Relaxed crystal structures

Sc3Ni4Ge2Si2 (Immm), relaxed in r2SCAN:
{"group": "Immm", "cell": {"a": 3.832, "b": 6.484, "c": 12.781}, "sites": [["Sc", "2a", 0, 0, 0], ["Sc", "4j", 0.5, 0, 0.3726], ["Ni", "8l", 0, 0.3038, 0.3184], ["Ge", "4h", 0, 0.1966, 0.5], ["Si", "4i", 0, 0, 0.2193]]}

Sc3Ni4Ge2Si2 (Immm), relaxed in r2SCAN:
{"group": "Immm", "cell": {"a": 3.895, "b": 6.508, "c": 12.664}, "sites": [["Sc", "2a", 0, 0, 0], ["Sc", "4j", 0.5, 0, 0.3743], ["Ni", "8l", 0, 0.3045, 0.3282], ["Si", "4h", 0, 0.1877, 0.5], ["Ge", "4i", 0, 0, 0.2201]]}
